Relaxed point defects in Cu2ZnGeTe3S (Cm)

Each is one defect in a periodic cell, named by the atoms that it adds and removes. Nearby atoms may have rearranged, and its site needn't be the most stable one. Unless it was free, the lattice is the bulk crystal's, which may come from another functional.

One interstitial Fe atom (Cu12FeGe6S6Te18Zn6, charge -2, atomic moments summing to 3.7 μB), loosely relaxed in r2SCAN+rVV10:
49
Lattice="4.0355 -8.263 -5.7818 4.1492 -8.263 5.7747 -8.1847 -8.263 0.0071" pbc="T T T"
S -4.087 -16.448 -4.654
S 0.026 -12.339 -4.45
Zn -2.257 -16.455 -3.247
Ge -1.832 -12.354 -3.06
Zn 1.865 -12.444 -2.99
Ge 2.309 -8.452 -3.027
Zn -5.998 -12.481 -2.897
Te 6.129 -14.471 -1.561
Te -2.044 -6.082 -1.569
Te -2.076 -18.469 -1.529
Te -2.085 -14.45 -1.536
Te -6.139 -10.3 -1.467
Te -2.128 -10.282 -1.497
Te 1.983 -18.554 -1.422
Te 2.03 -14.487 -1.394
Te 2 -6.288 -1.404
Te 1.991 -10.579 -1.12
Cu -0.096 -1.797 -0.132
Cu -0.025 -22.812 -0.037
Cu 4.124 -18.767 -0.031
Cu -0.07 -18.294 0.046
Cu -0.078 -14.616 0.047
Cu -4.127 -14.172 0.012
Cu -4.062 -5.885 -0.001
Cu 4.147 -14.285 0.055
Cu -4.14 -10.507 0.074
Cu -0.221 -10.06 0.115
Cu -0.112 -6.332 0.05
Cu 4.159 -10.503 0.179
Te 0.182 -20.6 1.22
Te -3.983 -16.449 1.228
S 4.799 -12.392 1.188
Te -4.025 -8.194 1.16
Te -0.068 -4.029 1.203
Te 4.166 -16.548 1.256
Te -0.399 -12.392 1.282
S 0.006 -16.463 1.355
S -4.264 -12.354 1.353
S -0.114 -8.176 1.351
Fe 1.737 -10.81 1.515
Ge 2.602 -13.085 1.784
Zn 1.97 -16.456 2.722
Ge -6.115 -12.331 2.741
Zn 1.888 -8.305 2.679
Ge -1.83 -16.478 2.751
Zn -2.447 -12.328 2.785
Ge -1.946 -8.251 2.764
Te 2.056 -10.485 4.1
Te -1.993 -14.404 4.324

One interstitial Fe atom (Cu12FeGe6S6Te18Zn6, charge -1, atomic moments summing to 3 μB), loosely relaxed in r2SCAN+rVV10:
49
Lattice="4.0355 -8.263 -5.7818 4.1492 -8.263 5.7747 -8.1847 -8.263 0.0071" pbc="T T T"
S -0.124 -12.426 -4.458
S -4.075 -16.524 -4.386
Zn 1.882 -12.353 -3.216
Zn -2.182 -16.524 -2.983
Ge -1.942 -12.441 -2.995
Ge 2.241 -8.259 -3.014
Te -6.149 -10.166 -1.682
Te 2.128 -18.682 -1.609
Te 2.148 -14.41 -1.608
Te 6.132 -14.466 -1.468
Te 2.02 -10.373 -1.503
Te 2.019 -6.154 -1.485
Te -2.097 -10.369 -1.404
Te -2.097 -6.181 -1.417
Te -2.036 -18.536 -1.326
Te -2.039 -14.494 -1.334
Cu 0.161 -14.664 -0.068
Cu 0.083 -22.975 0.035
Cu 0.147 -18.446 -0.034
Cu -4.246 -10.506 -0.016
Cu -0.025 -10.14 0.03
Cu -0.033 -6.372 0.035
Cu -4.251 -5.979 -0.029
Cu 0.043 -1.776 -0.008
Cu 4.062 -18.808 0.076
Cu -4.156 -14.253 0.093
Cu 4.087 -14.28 0.06
Cu 4.03 -10.508 0.076
S 0.709 -16.547 1.061
Te 0.072 -20.696 1.222
Te 4.272 -16.544 1.248
Te 0.099 -12.431 1.177
Te -4.132 -8.249 1.177
Te 0.11 -4.068 1.17
S 4.066 -12.408 1.305
S -4.149 -12.345 1.299
S -0.175 -8.261 1.276
Te 3.822 -8.255 1.281
Ge -1.478 -16.56 2.042
Zn -2.193 -12.498 2.605
Ge 2.238 -12.412 2.722
Zn 5.993 -12.361 2.686
Ge -1.991 -8.281 2.701
Zn 1.645 -8.26 2.655
Zn 2.158 -16.542 2.815
Ge -5.945 -12.329 2.775
Fe 4.07 -8.247 3.959
Te -1.999 -14.625 4.082
Te 2.07 -10.324 4.323

One interstitial Fe atom (Cu12FeGe6S6Te18Zn6, charge +1, atomic moments summing to 2.9 μB), loosely relaxed in r2SCAN+rVV10:
49
Lattice="4.0355 -8.263 -5.7818 4.1492 -8.263 5.7747 -8.1847 -8.263 0.0071" pbc="T T T"
S -0.062 -12.417 -4.453
S -4.1 -16.523 -4.381
Ge -1.909 -12.432 -3.054
Zn 1.912 -12.353 -3.145
Zn -2.163 -16.53 -3.035
Ge 2.218 -8.262 -3.012
Te 2.098 -14.432 -1.551
Te -6.12 -10.293 -1.562
Te 2.089 -18.618 -1.533
Te 6.088 -14.443 -1.487
Te -2.066 -10.352 -1.504
Te 2.058 -10.333 -1.461
Te -2.074 -6.183 -1.48
Te -2.026 -18.592 -1.434
Te -2.012 -14.463 -1.437
Te 2.058 -6.2 -1.438
Cu -0.001 -23.012 -0.009
Cu 0.063 -18.428 -0.021
Cu 0.09 -14.672 -0.03
Cu -4.082 -14.236 0.04
Cu -4.12 -10.534 -0.01
Cu 4.091 -10.542 0.044
Cu -0.03 -10.163 -0.02
Cu -0.037 -6.348 0.001
Cu -4.146 -5.978 0.005
Cu 0.012 -1.752 -0.026
Cu 4.031 -18.801 0.094
Cu 4.043 -14.271 0.07
Te 0.104 -20.711 1.164
Te -3.893 -16.524 1.223
S 0.24 -16.548 1.208
Te 4.241 -16.535 1.214
Te 0.12 -12.417 1.172
Te -4.069 -8.268 1.166
S -0.154 -8.265 1.206
Te 0.121 -4.072 1.156
S -4.063 -12.364 1.296
S 4.132 -12.406 1.317
Ge -1.611 -16.532 2.561
Zn -2.121 -12.405 2.622
Zn 1.569 -8.271 2.631
Zn 2.052 -16.526 2.7
Ge 2.277 -12.411 2.697
Zn 6.076 -12.443 2.667
Ge -5.9 -12.349 2.703
Ge -1.946 -8.268 2.705
Fe 3.674 -8.244 3.825
Te -1.987 -14.501 4.223
Te 2.044 -10.347 4.332

One interstitial Co atom (CoCu12Ge6S6Te18Zn6, charge +3, atomic moments summing to 3.6 μB), loosely relaxed in r2SCAN+rVV10:
49
Lattice="4.0355 -8.263 -5.7818 4.1492 -8.263 5.7747 -8.1847 -8.263 0.0071" pbc="T T T"
S -0.075 -12.416 -4.46
S -4.123 -16.52 -4.383
Zn 1.885 -12.356 -3.15
Ge -1.93 -12.425 -3.07
Zn -2.179 -16.529 -3.05
Ge 2.171 -8.256 -3.026
Te -2.012 -18.6 -1.454
Te 2.1 -18.618 -1.523
Te -2.003 -14.468 -1.454
Te 2.103 -14.433 -1.548
Te 6.088 -14.431 -1.497
Te -6.096 -10.299 -1.539
Te -2.047 -10.344 -1.513
Te 2.076 -10.34 -1.465
Te -2.06 -6.181 -1.485
Te 2.092 -6.194 -1.439
Cu 0.006 -23.019 -0.02
Cu 0.066 -18.426 -0.026
Cu 0.092 -14.678 -0.026
Cu -4.079 -10.535 0.008
Cu 4.112 -10.54 0.027
Cu -0.012 -10.158 -0.026
Cu -0.008 -6.373 -0.022
Cu -4.118 -5.989 0.014
Cu 0.027 -1.75 -0.026
Cu 4.057 -18.796 0.086
Cu -4.052 -14.26 0.051
Cu 4.061 -14.25 0.062
Te 0.086 -20.718 1.149
Te 0.084 -4.08 1.134
S 0.162 -16.555 1.216
Te 4.199 -16.524 1.199
Te 0.105 -12.417 1.168
Te -4.062 -8.273 1.171
S -0.113 -8.269 1.218
Te -3.955 -16.541 1.272
S -4.079 -12.382 1.296
S 4.129 -12.393 1.323
Ge -1.66 -16.523 2.615
Zn -2.146 -12.389 2.63
Zn 1.994 -16.517 2.683
Ge 2.257 -12.405 2.684
Zn 6.068 -12.432 2.665
Ge -5.942 -12.348 2.669
Ge -1.93 -8.273 2.699
Zn 1.611 -8.272 2.669
Co 3.763 -8.248 3.902
Te -1.971 -14.485 4.232
Te 2.064 -10.346 4.316

One interstitial Co atom (CoCu12Ge6S6Te18Zn6, charge +1, atomic moments summing to 1.9 μB), loosely relaxed in r2SCAN+rVV10:
49
Lattice="4.0355 -8.263 -5.7818 4.1492 -8.263 5.7747 -8.1847 -8.263 0.0071" pbc="T T T"
S -0.055 -12.427 -4.467
S -4.107 -16.547 -4.394
Zn -2.159 -16.549 -3.052
Ge -1.906 -12.45 -3.065
Zn 1.906 -12.363 -3.143
Ge 2.208 -8.275 -3.026
Te 2.107 -14.448 -1.558
Te -6.125 -10.301 -1.573
Te -2.026 -18.616 -1.453
Te 2.091 -18.623 -1.545
Te -2.01 -14.487 -1.451
Te 6.113 -14.442 -1.507
Te -2.08 -10.372 -1.514
Te 2.063 -10.339 -1.468
Te -2.059 -6.2 -1.509
Te 2.071 -6.207 -1.465
Cu 0.032 -23.049 -0.034
Cu 0.059 -18.452 -0.032
Cu 0.091 -14.693 -0.045
Cu -4.072 -14.273 0.041
Cu 4.069 -14.286 0.045
Cu -4.134 -10.547 -0.014
Cu 4.101 -10.531 0.043
Cu -0.036 -10.165 -0.043
Cu -0.02 -6.383 -0.027
Cu -4.117 -5.984 -0.011
Cu 0.007 -1.782 -0.023
Cu 4.05 -18.82 0.061
Te 0.111 -20.738 1.144
Te 0.102 -12.431 1.146
Te 0.101 -4.105 1.134
S 0.201 -16.569 1.198
Te 4.234 -16.552 1.196
Te -4.053 -8.274 1.156
S -0.101 -8.281 1.208
Te -3.924 -16.538 1.256
S -4.078 -12.389 1.286
S 4.127 -12.417 1.292
Ge -1.635 -16.535 2.576
Zn -2.131 -12.41 2.614
Zn 6.073 -12.447 2.643
Zn 2.036 -16.555 2.672
Ge -5.921 -12.362 2.674
Ge 2.265 -12.435 2.659
Ge -1.915 -8.276 2.685
Zn 1.627 -8.271 2.654
Co 3.733 -8.297 3.875
Te -1.969 -14.503 4.22
Te 2.059 -10.375 4.293

One interstitial Co atom (CoCu12Ge6S6Te18Zn6, charge -1), loosely relaxed in r2SCAN+rVV10:
49
Lattice="4.0355 -8.263 -5.7818 4.1492 -8.263 5.7747 -8.1847 -8.263 0.0071" pbc="T T T"
S -3.754 -16.518 -4.535
S -0.076 -12.448 -4.493
Zn 1.885 -12.351 -3.155
Ge -1.927 -12.424 -3.104
Ge 2.222 -8.266 -3.092
Zn -2.01 -16.556 -2.977
Te 1.984 -18.605 -1.572
Te 2.009 -14.434 -1.55
Te -6.135 -10.363 -1.6
Te -2.036 -10.321 -1.561
Te -2.082 -18.658 -1.483
Te -2.064 -14.443 -1.466
Te 2.009 -10.316 -1.502
Te -2.036 -6.167 -1.529
Te 2.001 -6.208 -1.501
Te 6.079 -14.622 -1.299
Cu 0.109 -22.935 -0.05
Cu -4.104 -10.512 -0.089
Cu -4.113 -5.998 -0.053
Cu 3.921 -18.868 0.03
Cu -0.039 -18.38 -0.023
Cu -0.003 -14.654 -0.004
Cu -4.147 -14.235 -0.01
Cu 4.039 -10.55 -0.001
Cu -0.04 -10.112 -0.006
Cu -0.038 -6.387 0.023
Cu 0.101 -1.862 -0.009
Cu 3.944 -14.275 0.069
Co 6.601 -16.503 0.451
Te 0.083 -20.67 1.132
Te -3.989 -8.272 1.149
Te 4.071 -16.573 1.207
S -0.039 -16.525 1.249
Te 0.116 -12.383 1.164
S -4.056 -12.348 1.209
Te 4.083 -8.262 1.156
Te 0.078 -4.117 1.191
S 4.105 -12.409 1.263
S -0.013 -8.264 1.273
Zn -2.138 -12.367 2.533
Ge -1.913 -16.526 2.646
Zn 6.035 -12.467 2.59
Zn 1.774 -16.482 2.702
Ge -5.871 -12.522 2.727
Ge -1.85 -8.254 2.67
Zn 1.874 -8.274 2.681
Ge 2.286 -12.256 2.757
Te -1.975 -14.423 4.174
Te 2.043 -10.154 4.521

One interstitial Co atom (CoCu12Ge6S6Te18Zn6, charge -3), loosely relaxed in r2SCAN+rVV10:
49
Lattice="4.0355 -8.263 -5.7818 4.1492 -8.263 5.7747 -8.1847 -8.263 0.0071" pbc="T T T"
S -4.014 -16.51 -4.415
S -0.11 -12.507 -4.431
Ge 2.058 -8.229 -3.306
Zn 1.829 -12.171 -3.183
Zn -2.118 -16.517 -3.093
Ge -1.966 -12.396 -3.039
Te 2.172 -14.137 -1.555
Te 2.108 -18.968 -1.522
Te -2.046 -10.32 -1.455
Te 2.041 -10.231 -1.508
Te -2.075 -6.171 -1.465
Te 1.998 -6.236 -1.496
Te -2.038 -18.563 -1.436
Te -2.05 -14.456 -1.438
Te 6.151 -14.453 -1.445
Te -6.2 -10.279 -1.445
Co 1.78 -16.577 -0.813
Cu 0.097 -14.584 -0.152
Cu 0.078 -18.498 -0.064
Cu -4.195 -6.004 -0.058
Cu 4.116 -18.98 0.034
Cu -4.154 -14.3 0.001
Cu -4.132 -10.565 -0.02
Cu 4.066 -10.48 0.027
Cu 0.015 -10.117 0.03
Cu -0.032 -6.419 0.027
Cu 0.015 -22.938 0.075
Cu 4.15 -14.074 0.053
Cu -0.009 -1.804 0.069
Te 3.77 -16.536 0.79
S 0.479 -16.517 0.935
Te -4.008 -8.275 1.14
Te 0.072 -12.405 1.194
Te 0.053 -4.125 1.192
Te -0.011 -20.673 1.286
S -4.16 -12.415 1.252
S -0.098 -8.264 1.314
Te 3.968 -8.251 1.271
S 4.143 -12.298 1.375
Ge -1.777 -16.583 2.514
Zn -2.233 -12.586 2.541
Zn 1.981 -16.507 2.703
Ge -5.977 -12.38 2.738
Ge 2.239 -12.36 2.72
Zn 1.786 -8.259 2.712
Ge -1.918 -8.212 2.747
Zn 6.017 -12.373 2.838
Te -2.076 -14.53 4.243
Te 2.091 -10.309 4.363

One interstitial Co atom (CoCu12Ge6S6Te18Zn6, charge -2, atomic moments summing to 1.1 μB), loosely relaxed in r2SCAN+rVV10:
49
Lattice="4.0355 -8.263 -5.7818 4.1492 -8.263 5.7747 -8.1847 -8.263 0.0071" pbc="T T T"
S -4.055 -16.499 -4.424
S -0.134 -12.505 -4.403
Ge 2.068 -8.217 -3.253
Zn 1.832 -12.12 -3.221
Zn -2.171 -16.528 -3.078
Ge -1.983 -12.405 -3.011
Te 2.164 -18.997 -1.558
Te 2.229 -14.161 -1.639
Te -6.211 -10.268 -1.465
Te -2.069 -10.318 -1.453
Te 2.029 -10.236 -1.495
Te -2.062 -6.154 -1.45
Te 2.001 -6.217 -1.48
Te -2.018 -18.568 -1.416
Te -2.028 -14.471 -1.417
Te 6.165 -14.446 -1.441
Co 1.811 -16.629 -0.835
Cu 0.183 -14.603 -0.21
Cu 0.156 -18.51 -0.084
Cu -4.189 -5.981 -0.067
Cu -4.135 -14.299 0.008
Cu -4.162 -10.563 -0.02
Cu 4.069 -10.494 0.023
Cu -0.01 -10.109 0.028
Cu 0.033 -22.912 0.089
Cu 4.14 -18.976 0.058
Cu 4.165 -14.111 0.063
Cu -0.015 -6.414 0.052
Cu -0.004 -1.793 0.065
Te 3.831 -16.554 0.906
S 0.5 -16.524 0.935
Te 0.086 -12.429 1.149
Te -4.069 -8.266 1.137
Te 0.067 -4.108 1.181
Te -0.016 -20.656 1.297
S -4.194 -12.41 1.258
S -0.121 -8.27 1.333
Te 3.951 -8.258 1.263
S 4.079 -12.321 1.374
Ge -1.801 -16.57 2.509
Zn -2.223 -12.615 2.48
Zn 1.98 -16.491 2.732
Ge 2.205 -12.354 2.736
Ge -1.973 -8.206 2.703
Zn 1.779 -8.245 2.708
Ge -5.989 -12.375 2.756
Zn 5.972 -12.375 2.824
Te -2.071 -14.517 4.241
Te 2.085 -10.295 4.357

One interstitial Co atom (CoCu12Ge6S6Te18Zn6, atomic moments summing to 2.7 μB), loosely relaxed in r2SCAN+rVV10:
49
Lattice="4.0355 -8.263 -5.7818 4.1492 -8.263 5.7747 -8.1847 -8.263 0.0071" pbc="T T T"
S -0.099 -12.431 -4.475
S -4.099 -16.536 -4.377
Zn 1.895 -12.368 -3.197
Zn -2.153 -16.547 -3.026
Ge -1.927 -12.43 -3.038
Ge 2.213 -8.277 -3.011
Te 2.124 -18.672 -1.607
Te 2.142 -14.444 -1.614
Te -6.186 -10.252 -1.59
Te 6.127 -14.477 -1.492
Te -2.092 -10.356 -1.469
Te 2.04 -10.373 -1.494
Te -2.104 -6.182 -1.472
Te 2.039 -6.197 -1.469
Te -2.026 -18.606 -1.413
Te -2.021 -14.48 -1.415
Cu 0.118 -18.455 -0.076
Cu 0.136 -14.664 -0.097
Cu 4.073 -14.297 0.039
Cu -4.199 -10.54 -0.03
Cu 4.067 -10.546 0.044
Cu -0.029 -10.168 -0.011
Cu -0.043 -6.406 -0.018
Cu -4.219 -5.995 -0.028
Cu -0.008 -1.796 0.046
Cu 0.003 -22.983 0.077
Cu 4.057 -18.817 0.053
Cu -4.112 -14.275 0.053
S 0.481 -16.555 1.071
Te 0.107 -4.116 1.142
Te 0.073 -20.687 1.202
Te 4.256 -16.557 1.214
Te 0.095 -12.447 1.157
Te -4.073 -8.276 1.157
S -0.072 -8.285 1.239
Te 4.087 -8.284 1.237
S -4.128 -12.379 1.281
S 4.09 -12.432 1.296
Ge -1.533 -16.561 2.348
Zn -2.178 -12.487 2.607
Zn 1.751 -8.276 2.621
Zn 2.096 -16.538 2.713
Ge -5.938 -12.376 2.717
Ge 2.243 -12.418 2.686
Zn 6.01 -12.401 2.687
Ge -1.907 -8.299 2.666
Co 3.985 -8.26 3.945
Te -2.045 -14.571 4.175
Te 2.075 -10.334 4.298
